Relaxed structures from a DFT study of an N vacancy near the interface of Si3N4 on Si(001)

They can include metastable forms and reference structures, such as a clean host or a free molecule. Learned potentials proposed many of the starting structures, and made any amorphous part.

A periodic cell (H18N71Si163, net moment 1 μB), relaxed in r2SCAN:
252
Lattice="11.5491 0 0 0 11.5491 0 0.5542 0.4135 28.1478" pbc="T T T"
N 11.282 5.166 -0.001
Si 6.533 8.981 0.022
N 6.446 10.685 0.015
N 4.148 0.246 0.542
N 4.039 4.031 0.502
H 0.128 5.984 0.458
Si 9.708 0.472 0.82
Si 9.886 4.623 0.995
Si 9.692 8.5 0.974
Si 2.515 0.127 1.171
Si 2.411 3.901 1.213
Si 5.647 3.864 1.227
Si 2.817 7.897 1.336
Si 5.637 11.464 1.409
Si 5.202 7.889 1.542
Si 9.939 2.426 2.221
Si 9.752 6.452 2.389
Si 2.172 2.024 2.548
Si 2.157 5.926 2.485
Si 5.892 5.874 2.521
Si 9.639 10.24 2.485
Si 5.971 1.975 2.566
Si 2.15 9.81 2.558
Si 5.735 9.73 2.917
Si 8.007 2.213 3.722
Si 0.153 6.149 3.746
Si 0.171 2.218 3.776
Si 7.867 6.117 3.792
Si 0.098 9.956 3.776
Si 4.058 2.02 3.961
Si 4.006 5.901 3.954
Si 7.83 9.908 3.954
Si 3.843 9.831 4.195
Si 7.916 4.131 5.12
Si 0.17 4.171 5.113
Si 0.155 0.298 5.195
Si 7.884 0.33 5.227
Si 0.156 8.012 5.176
Si 4.022 3.988 5.282
Si 7.851 7.954 5.258
Si 3.975 0.228 5.446
Si 3.957 7.819 5.353
Si 9.817 4.11 6.52
Si 9.799 0.239 6.602
Si 2.051 4.08 6.565
Si 5.998 4.079 6.551
Si 2.016 7.906 6.633
Si 5.933 7.919 6.623
Si 9.799 7.926 6.577
Si 2.004 0.253 6.682
Si 5.982 0.261 6.658
Si 9.807 2.202 7.92
Si 5.952 5.982 7.95
Si 9.803 5.999 7.938
Si 2.037 2.199 7.984
Si 5.967 2.2 7.978
Si 2.05 5.978 7.962
Si 2.06 9.826 7.983
Si 5.958 9.838 7.975
Si 9.794 9.834 7.96
Si 4.003 2.188 9.299
Si 7.902 2.192 9.316
Si 4.002 5.99 9.291
Si 7.873 5.986 9.308
Si 11.704 5.97 9.337
Si 4.009 9.816 9.314
Si 7.869 9.797 9.342
Si 11.685 2.186 9.35
Si 11.706 9.791 9.357
Si 4.013 0.221 10.607
Si 7.886 0.228 10.612
Si 11.713 0.213 10.636
Si 3.997 4.099 10.686
Si 7.874 4.102 10.717
Si 11.714 4.094 10.743
Si 4.008 7.879 10.702
Si 7.857 7.86 10.732
Si 11.72 7.855 10.744
Si 5.946 0.246 11.931
Si 2.101 0.227 11.967
Si 5.913 4.102 12.047
Si 9.793 11.698 11.972
Si 2.108 4.099 12.098
Si 9.794 4.091 12.089
Si 5.911 7.848 12.102
Si 9.786 7.805 12.098
Si 2.11 7.852 12.119
Si 5.882 2.144 13.323
Si 9.805 2.08 13.272
Si 2.074 9.87 13.333
Si 5.975 9.885 13.28
Si 2.143 2.123 13.361
Si 9.793 9.773 13.35
Si 2.137 5.949 13.6
Si 5.879 5.926 13.56
Si 9.8 5.936 13.587
Si 7.856 2.028 14.538
Si 11.725 2.026 14.601
Si 4.046 10.022 14.58
Si 7.862 9.74 14.676
Si 11.706 9.779 14.713
Si 4.024 2.194 14.799
Si 7.811 5.849 14.919
Si 11.758 5.926 14.985
Si 4.023 5.927 15.116
Si 7.856 11.716 15.923
Si 4.125 8.213 15.976
Si 11.645 11.719 16.024
Si 4.013 0.277 16.133
Si 7.88 3.749 16.086
Si 11.72 3.791 16.104
Si 7.768 7.866 16.146
Si 11.84 7.972 16.243
Si 4.003 3.8 16.576
H 9.606 9.78 17.168
Si 9.686 0.667 17.291
Si 9.806 3.139 17.29
Si 9.74 8.287 17.302
Si 2.36 8.656 17.396
Si 6.034 11.688 17.382
Si 1.994 11.764 17.405
Si 5.907 8.521 17.471
Si 6.186 3.21 17.64
Si 1.816 3.284 17.725
N 6.075 10.125 18.189
N 2.115 10.218 18.269
N 6.302 1.537 18.45
N 1.627 1.618 18.491
N 2.775 7.414 18.563
H 6.396 6.669 18.826
N 5.662 7.369 18.757
N 9.822 3.958 18.9
H 11.585 7.156 18.91
H 6.824 10.088 18.893
N 6.673 4.308 18.964
N 1.346 4.486 18.95
N 4.034 5.076 19.447
Si 4.188 6.811 19.413
Si 9.934 11.126 19.403
Si 1.358 7.302 19.546
N 11.135 9.856 19.454
Si 9.83 8.675 19.607
Si 8.244 4.027 19.693
Si 11.349 4.208 19.774
Si 1.248 10.107 19.792
Si 0.79 1.341 20.052
N 8.755 10.038 20.125
N 10.678 0.835 20.249
Si 6.431 1.66 20.2
Si 5.388 4.276 20.189
Si 2.485 4.854 20.261
H 10.056 1.619 20.417
N 7.841 2.575 20.638
N 1.63 8.697 20.582
N 5.109 2.674 20.68
N 0.538 2.893 20.696
N 1.749 6.287 20.816
H 4.022 10.183 20.832
N 1.597 11.5 20.794
N 9.303 7.713 20.982
H 6.121 8.631 21.005
N 8.407 4.996 21.118
N 4.162 7.135 21.198
N 10.97 5.039 21.279
N 5.995 0.527 21.48
Si 2.576 7.663 21.539
H 6.537 5.742 21.63
Si 8.344 9.157 21.577
N 5.792 5.058 21.683
Si 9.608 6.107 21.685
N 6.618 9.172 21.713
N 3.099 4.34 21.823
N 4.004 10.338 21.843
Si 8.329 3.532 22.021
Si 4.885 1.76 22.12
Si 11.28 3.48 22.073
Si 4.294 5.665 22.219
Si 2.666 11.408 22.182
Si 5.709 10.536 22.251
N 3.175 1.516 22.371
N 9.83 2.738 22.401
H 11.625 8.7 22.491
H 10.916 11.545 22.661
Si 2.516 3.066 22.834
N 2.416 7.912 23.148
N 11.313 7.931 23.074
N 8.926 9.467 23.224
N 0.845 3.091 23.272
N 9.314 6.369 23.421
N 8.05 3.753 23.749
N 2.068 10.675 23.704
N 10.831 11.44 23.674
N 8.254 0.925 23.828
N 5.474 2.032 23.763
Si 9.807 8.036 23.826
Si 9.181 2.377 23.93
N 4.223 5.881 23.931
Si 1.079 7.344 23.974
N 6.056 10.815 23.966
Si 9.188 11.017 24.121
H 4.48 7.87 24.218
N 1.296 5.706 24.252
Si 2.677 9.136 24.291
Si 6.614 0.878 24.384
N 3.104 3.468 24.381
Si 8.46 5.271 24.504
N 4.326 8.777 24.649
Si 0.722 11.355 24.584
Si 2.829 5.132 24.778
H 0.562 5.246 24.774
Si 0.54 2.684 24.895
N 7.091 6.236 24.896
Si 4.533 2.791 25.023
Si 5.529 5.599 25.01
N 10.377 2.483 25.104
N 1.399 1.273 25.203
Si 5.563 9.75 25.24
N 1.406 8.382 25.341
N 10.078 8.357 25.554
N 5.289 4.098 25.8
N 8.809 10.812 25.81
N 9.245 4.845 26.022
N 6.625 1.037 26.122
N 11.842 10.677 26.058
Si 11.643 8.989 26.248
N 4.008 1.677 26.261
N 0.591 3.732 26.276
N 6.97 8.835 26.251
Si 8.807 9.21 26.342
Si 10.389 3.623 26.367
Si 6.79 7.065 26.418
N 4.712 10.586 26.447
Si 2.468 1.113 26.452
N 2.87 5.229 26.51
N 5.216 6.503 26.538
Si 5.175 0.582 27.019
Si 8.027 11.933 26.977
Si 4.499 5.044 27.075
H 4.206 9.976 27.08
Si 1.549 4.621 27.439
N 7.844 6.601 27.639
H 10.122 3.223 27.736
Si 8.617 5.089 27.664
Si 11.918 11.062 27.754
N 9.05 1.284 27.879
N 2.026 11.865 27.858
H 2.975 8.397 28.045
N 11.566 9.266 27.997
H 7.675 3.019 28.072
N 7.386 3.998 28.138
H 8.385 7.326 28.091
N 8.813 9.065 28.061

A periodic cell (H18N71Si163, net moment 1 μB), relaxed in r2SCAN:
252
Lattice="11.5491 0 0 0 11.5491 0 0.5542 0.4135 28.1478" pbc="T T T"
N 6.841 3.565 0.002
N 11.287 5.155 0.009
Si 6.554 8.985 0.016
N 6.563 10.685 0.095
H 0.129 5.985 0.448
N 4.18 0.279 0.539
N 4.043 4.029 0.514
Si 9.754 0.47 0.792
Si 9.892 4.614 0.993
Si 9.707 8.5 0.954
Si 2.514 0.131 1.098
Si 2.411 3.899 1.212
Si 5.651 3.856 1.226
Si 2.824 7.902 1.344
Si 5.657 11.463 1.404
Si 5.214 7.897 1.539
Si 9.949 2.412 2.218
Si 9.761 6.448 2.385
Si 2.181 2.009 2.528
Si 2.167 5.926 2.482
Si 5.896 5.877 2.513
Si 2.176 9.835 2.548
Si 9.644 10.24 2.471
Si 5.981 1.97 2.572
Si 5.733 9.735 2.923
Si 8.019 2.209 3.723
Si 0.161 6.151 3.742
Si 0.187 2.215 3.769
Si 7.874 6.117 3.787
Si 0.11 9.958 3.757
Si 7.837 9.908 3.948
Si 4.059 2.016 3.956
Si 4.014 5.9 3.951
Si 3.845 9.833 4.201
Si 7.92 4.131 5.113
Si 0.174 4.17 5.104
Si 0.159 0.295 5.183
Si 7.888 0.327 5.224
Si 0.159 8.018 5.162
Si 4.027 3.985 5.272
Si 3.963 7.819 5.348
Si 7.853 7.955 5.252
Si 3.979 0.23 5.448
Si 6.001 4.077 6.544
Si 9.819 4.114 6.514
Si 9.805 0.241 6.597
Si 2.055 4.086 6.555
Si 2.019 7.912 6.623
Si 5.938 7.92 6.619
Si 9.803 7.931 6.568
Si 2.005 0.259 6.677
Si 5.987 0.262 6.657
Si 9.805 2.205 7.917
Si 5.954 5.982 7.945
Si 9.806 6.003 7.933
Si 2.03 2.205 7.979
Si 5.968 2.202 7.976
Si 2.048 5.984 7.954
Si 2.06 9.83 7.979
Si 5.96 9.838 7.974
Si 9.796 9.835 7.961
Si 3.999 2.196 9.291
Si 7.9 2.195 9.314
Si 11.681 2.193 9.348
Si 4.001 5.997 9.282
Si 7.874 5.989 9.303
Si 11.705 5.973 9.334
Si 4.011 9.822 9.31
Si 7.871 9.801 9.342
Si 11.709 9.795 9.356
Si 4.008 0.228 10.6
Si 7.883 0.232 10.612
Si 11.708 0.219 10.632
Si 3.991 4.107 10.678
Si 7.871 4.107 10.711
Si 11.709 4.1 10.741
Si 4.006 7.884 10.695
Si 7.857 7.862 10.727
Si 11.719 7.856 10.743
Si 5.94 0.254 11.929
Si 2.096 0.234 11.963
Si 5.906 4.11 12.042
Si 9.791 11.703 11.972
Si 2.104 4.105 12.097
Si 9.788 4.098 12.088
Si 9.783 7.81 12.098
Si 2.111 7.856 12.119
Si 5.909 7.855 12.098
Si 9.799 2.087 13.271
Si 5.876 2.152 13.32
Si 2.066 9.877 13.33
Si 5.967 9.892 13.277
Si 2.138 2.128 13.359
Si 9.786 9.778 13.35
Si 5.875 5.932 13.558
Si 9.792 5.941 13.588
Si 2.134 5.951 13.601
Si 7.849 2.036 14.535
Si 11.719 2.035 14.599
Si 4.038 10.027 14.577
Si 7.854 9.746 14.675
Si 11.698 9.782 14.711
Si 4.019 2.203 14.797
Si 7.804 5.854 14.92
Si 11.752 5.93 14.981
Si 4.022 5.931 15.114
Si 7.847 11.724 15.92
Si 4.118 8.219 15.973
Si 11.633 11.725 16.018
Si 4.008 0.283 16.129
Si 7.872 3.751 16.088
Si 11.713 3.799 16.104
Si 7.764 7.872 16.146
Si 11.833 7.975 16.241
Si 3.999 3.808 16.582
H 9.609 9.78 17.147
Si 9.677 0.666 17.292
Si 9.799 3.144 17.295
Si 9.736 8.29 17.307
Si 2.353 8.653 17.395
Si 6.028 11.696 17.384
Si 1.984 11.771 17.396
Si 5.9 8.524 17.471
Si 6.181 3.213 17.652
Si 1.808 3.302 17.729
N 6.07 10.129 18.18
N 2.101 10.22 18.247
N 6.293 1.541 18.45
N 1.618 1.633 18.468
N 2.768 7.415 18.558
N 5.649 7.369 18.747
H 6.394 6.684 18.84
N 9.816 3.961 18.898
H 11.588 7.169 18.915
H 6.802 10.093 18.901
N 6.667 4.31 18.968
N 1.341 4.498 18.952
N 4.027 5.077 19.446
Si 4.179 6.812 19.42
N 11.129 9.854 19.448
Si 9.926 11.123 19.409
Si 1.359 7.312 19.56
Si 9.824 8.674 19.617
Si 8.237 4.024 19.701
Si 11.344 4.211 19.78
Si 1.245 10.114 19.783
Si 0.786 1.35 20.038
N 8.75 10.036 20.132
N 10.675 0.844 20.225
Si 6.425 1.659 20.212
Si 5.378 4.277 20.2
Si 2.479 4.862 20.274
H 10.051 1.62 20.424
N 7.84 2.57 20.634
N 1.642 8.711 20.578
N 5.105 2.674 20.686
N 0.537 2.896 20.692
N 1.749 6.3 20.827
H 4.037 10.195 20.832
N 1.602 11.516 20.753
N 9.29 7.705 20.977
H 6.09 8.617 21.042
N 8.405 4.987 21.124
N 4.161 7.14 21.198
N 10.966 5.038 21.279
N 5.993 0.527 21.486
H 6.537 5.742 21.637
Si 2.58 7.684 21.557
Si 8.33 9.148 21.587
N 5.786 5.065 21.685
Si 9.605 6.101 21.69
N 6.606 9.177 21.721
N 3.099 4.342 21.825
N 4 10.345 21.842
Si 8.335 3.518 22.027
Si 4.881 1.76 22.135
Si 11.282 3.474 22.08
Si 4.29 5.669 22.232
Si 2.645 11.409 22.163
Si 5.7 10.542 22.27
N 3.169 1.516 22.368
N 9.833 2.72 22.392
H 11.629 8.735 22.538
H 10.866 11.528 22.636
Si 2.509 3.066 22.842
N 11.317 7.927 23.067
N 2.433 7.931 23.167
N 8.912 9.447 23.228
N 0.842 3.106 23.278
N 9.317 6.359 23.422
N 1.976 10.647 23.607
N 10.785 11.435 23.649
N 8.064 3.74 23.75
N 8.245 0.922 23.831
N 5.471 2.035 23.77
Si 9.812 8.024 23.827
Si 9.198 2.359 23.932
N 4.225 5.879 23.942
Si 1.091 7.355 23.979
N 6.055 10.819 23.986
Si 9.164 11.006 24.121
N 1.305 5.717 24.252
H 4.437 7.894 24.291
Si 2.654 9.187 24.312
Si 6.613 0.888 24.406
N 3.095 3.468 24.385
Si 8.466 5.256 24.507
Si 0.68 11.365 24.552
H 0.56 5.238 24.739
N 4.304 8.819 24.695
Si 2.827 5.127 24.787
Si 0.577 2.66 24.915
N 7.092 6.208 24.9
Si 4.496 2.753 25.046
Si 5.529 5.569 25.017
N 10.392 2.477 25.102
N 1.404 1.244 25.158
N 1.395 8.398 25.343
Si 5.589 9.745 25.267
N 10.078 8.338 25.55
N 5.27 4.071 25.811
N 8.799 10.794 25.812
N 9.249 4.838 26.025
N 11.781 10.688 26.04
Si 2.588 0.616 26.208
N 6.66 1.045 26.15
N 3.992 1.597 26.218
N 6.996 8.802 26.249
Si 11.631 8.999 26.242
N 0.595 3.738 26.272
Si 8.812 9.189 26.335
Si 10.404 3.618 26.357
Si 6.798 7.037 26.423
N 2.869 5.23 26.521
N 5.223 6.482 26.543
N 4.892 10.547 26.575
Si 5.184 0.625 27.005
Si 8.061 11.931 26.992
Si 4.496 5.028 27.079
H 4.227 9.989 27.094
Si 1.549 4.605 27.437
H 10.142 3.257 27.741
Si 8.622 5.071 27.666
N 7.834 6.575 27.662
Si 11.966 11.063 27.74
N 2.043 11.79 27.842
N 9.105 1.303 27.853
N 11.58 9.261 27.992
H 7.683 2.999 28.08
H 8.401 7.312 28.069
H 2.986 8.39 28.053
N 8.83 9.025 28.053

A periodic cell (H18N71Si163, charge -1), relaxed in r2SCAN:
252
Lattice="11.5491 0 0 0 11.5491 0 0.5542 0.4135 28.1478" pbc="T T T"
H 7.794 6.846 0
Si 6.571 8.947 0.041
N 11.346 4.544 0.128
N 6.552 10.636 0.124
H 0.231 5.445 0.323
N 4.107 4.053 0.529
N 4.15 0.244 0.56
Si 9.704 0.417 0.779
Si 9.862 4.377 1.029
Si 9.731 8.421 0.96
Si 2.522 0.097 1.205
Si 5.689 3.824 1.218
Si 2.553 3.893 1.368
Si 2.858 7.863 1.379
Si 5.635 11.426 1.399
Si 5.243 7.861 1.578
Si 9.899 2.281 2.285
Si 9.813 6.318 2.335
Si 5.931 5.834 2.538
Si 9.643 10.168 2.476
Si 5.981 1.927 2.578
Si 2.255 1.98 2.635
Si 2.227 5.914 2.559
Si 2.184 9.776 2.598
Si 5.734 9.711 2.943
Si 7.996 2.133 3.773
Si 0.202 2.174 3.787
Si 0.184 6.102 3.75
Si 7.925 6.065 3.778
Si 0.108 9.915 3.778
Si 4.114 1.965 4.036
Si 4.071 5.881 4.006
Si 7.841 9.862 3.962
Si 3.864 9.795 4.242
Si 0.185 4.13 5.119
Si 7.935 4.088 5.124
Si 0.175 0.256 5.201
Si 0.166 7.972 5.173
Si 7.894 0.264 5.264
Si 4.056 3.955 5.31
Si 7.879 7.903 5.252
Si 3.999 7.789 5.395
Si 4.016 0.177 5.506
Si 9.832 4.08 6.527
Si 9.823 0.205 6.617
Si 6.027 4.048 6.572
Si 2.07 4.051 6.568
Si 2.032 7.875 6.633
Si 5.976 7.885 6.645
Si 9.818 7.898 6.583
Si 2.021 0.223 6.698
Si 6.014 0.206 6.711
Si 9.819 2.175 7.93
Si 9.816 5.971 7.946
Si 2.044 2.174 7.992
Si 5.989 2.17 7.997
Si 2.059 5.951 7.965
Si 5.974 5.951 7.969
Si 2.072 9.791 7.992
Si 5.992 9.79 8.014
Si 9.814 9.8 7.978
Si 4.012 2.17 9.301
Si 7.918 2.171 9.332
Si 11.716 5.947 9.344
Si 4.012 5.97 9.292
Si 7.891 5.965 9.322
Si 4.024 9.786 9.321
Si 11.694 2.169 9.357
Si 7.899 9.771 9.372
Si 11.725 9.764 9.37
Si 4.019 0.2 10.602
Si 7.899 0.21 10.625
Si 11.721 0.195 10.634
Si 4 4.083 10.687
Si 7.885 4.084 10.726
Si 11.72 4.076 10.749
Si 7.875 7.834 10.749
Si 4.015 7.855 10.708
Si 11.731 7.829 10.754
Si 5.95 0.235 11.929
Si 2.106 0.217 11.963
Si 5.915 4.093 12.048
Si 9.808 11.686 11.976
Si 2.114 4.088 12.104
Si 9.802 4.081 12.097
Si 2.12 7.836 12.13
Si 5.918 7.835 12.106
Si 9.799 7.789 12.113
Si 5.88 2.134 13.318
Si 9.813 2.068 13.272
Si 2.07 9.864 13.33
Si 5.974 9.878 13.277
Si 2.147 2.11 13.36
Si 9.798 9.766 13.35
Si 2.141 5.935 13.61
Si 5.878 5.917 13.564
Si 9.804 5.923 13.598
Si 7.857 2.015 14.522
Si 11.729 2.029 14.6
Si 4.042 10.026 14.568
Si 7.865 9.738 14.668
Si 11.703 9.78 14.712
Si 4.025 2.196 14.796
Si 7.81 5.841 14.917
Si 11.76 5.925 14.992
Si 4.025 5.924 15.122
Si 7.85 11.714 15.917
Si 4.11 8.222 15.963
Si 11.637 11.724 16.018
Si 4.013 0.277 16.127
Si 7.872 3.733 16.066
Si 11.718 3.793 16.105
Si 7.772 7.864 16.132
Si 11.829 7.979 16.242
Si 3.997 3.797 16.584
H 9.599 9.78 17.132
Si 9.678 0.671 17.286
Si 9.795 3.152 17.285
Si 9.732 8.293 17.308
Si 5.905 8.516 17.442
Si 2.345 8.668 17.388
Si 6.032 11.682 17.385
Si 1.987 11.777 17.394
Si 6.185 3.189 17.627
Si 1.808 3.303 17.738
N 6.069 10.112 18.171
N 2.098 10.236 18.247
N 6.298 1.526 18.447
N 1.62 1.628 18.471
N 2.753 7.41 18.52
H 6.369 6.616 18.736
N 5.648 7.33 18.675
N 9.799 3.998 18.868
N 6.659 4.309 18.912
N 1.34 4.515 18.945
H 11.579 7.155 18.904
H 6.781 10.07 18.912
N 4.008 5.076 19.384
Si 4.176 6.811 19.371
N 11.121 9.866 19.435
Si 9.914 11.127 19.399
Si 1.354 7.311 19.539
Si 9.81 8.692 19.617
Si 8.221 4.053 19.675
Si 11.331 4.245 19.752
Si 1.238 10.129 19.786
Si 0.768 1.344 20.034
Si 5.356 4.276 20.138
N 8.735 10.054 20.119
N 10.656 0.839 20.224
Si 6.414 1.671 20.215
Si 2.492 4.882 20.268
H 10.034 1.622 20.392
N 1.638 8.713 20.534
N 7.813 2.613 20.618
N 0.463 2.898 20.621
N 5.085 2.676 20.659
N 1.751 6.315 20.818
H 4.025 10.264 20.849
N 1.585 11.522 20.792
N 9.285 7.74 20.983
N 8.401 5.029 21.086
N 4.174 7.173 21.113
H 6.056 8.573 21.165
N 10.952 5.048 21.279
N 6.001 0.562 21.516
H 6.557 5.749 21.521
Si 2.608 7.71 21.514
N 5.803 5.078 21.567
Si 8.328 9.192 21.6
Si 9.585 6.135 21.691
N 6.606 9.215 21.737
N 3.118 4.364 21.801
N 3.994 10.398 21.861
Si 11.211 3.435 22.011
Si 8.278 3.581 22.012
Si 4.874 1.8 22.145
Si 4.363 5.726 22.224
Si 2.653 11.461 22.216
Si 5.697 10.571 22.3
N 3.161 1.57 22.361
N 9.756 2.74 22.387
H 11.591 8.757 22.46
Si 2.519 3.126 22.831
H 10.964 11.536 22.767
N 11.315 7.979 23.046
N 2.412 8.068 23.089
N 0.814 3.038 23.164
N 8.947 9.522 23.227
H 0.71 5.285 23.437
N 9.271 6.42 23.412
N 8.008 3.823 23.733
N 5.412 2.063 23.809
N 4.411 6.103 23.804
Si 9.82 8.073 23.826
N 2.084 10.769 23.756
N 10.854 11.496 23.78
N 8.209 0.957 23.888
Si 9.096 2.429 23.937
Si 1.115 7.433 23.933
N 6.04 10.837 24.009
N 1.207 5.8 24.149
Si 9.191 11.066 24.176
H 4.452 7.848 24.261
Si 2.706 9.206 24.295
Si 6.559 0.906 24.448
N 3.01 3.543 24.402
Si 8.416 5.338 24.524
N 4.328 8.801 24.662
Si 0.775 11.43 24.709
Si 11.961 2.61 24.757
Si 5.442 5.67 24.983
N 7.071 6.246 25.002
N 10.287 2.569 25.082
Si 4.435 2.854 25.072
Si 2.065 4.772 25.198
N 1.44 8.391 25.335
Si 5.549 9.76 25.289
N 1.294 1.357 25.39
N 10.096 8.373 25.551
N 0.646 3.939 25.836
N 5.237 4.156 25.796
N 8.788 10.812 25.853
N 9.256 4.947 26.031
N 11.873 10.657 26.119
N 6.559 1.018 26.192
Si 10.515 3.833 26.23
N 3.893 1.751 26.303
N 6.977 8.816 26.317
Si 11.675 8.98 26.26
Si 8.814 9.195 26.356
Si 6.734 7.033 26.499
N 4.734 10.59 26.511
N 5.128 6.543 26.576
N 2.75 5.076 26.725
Si 2.224 1.69 26.825
Si 5.009 0.653 26.985
H 4.023 10.051 26.988
Si 7.987 11.933 27.022
Si 4.447 5.053 27.078
H 10.432 3.208 27.552
Si 1.712 3.979 27.676
Si 8.598 5.043 27.672
N 7.765 6.531 27.753
Si 11.993 11.04 27.796
N 9.034 1.317 27.889
N 11.615 9.214 28.025
N 2.013 11.882 27.961
H 7.762 2.947 28.126
N 7.406 3.91 28.135
H 2.997 8.343 28.098
N 8.852 8.982 28.069
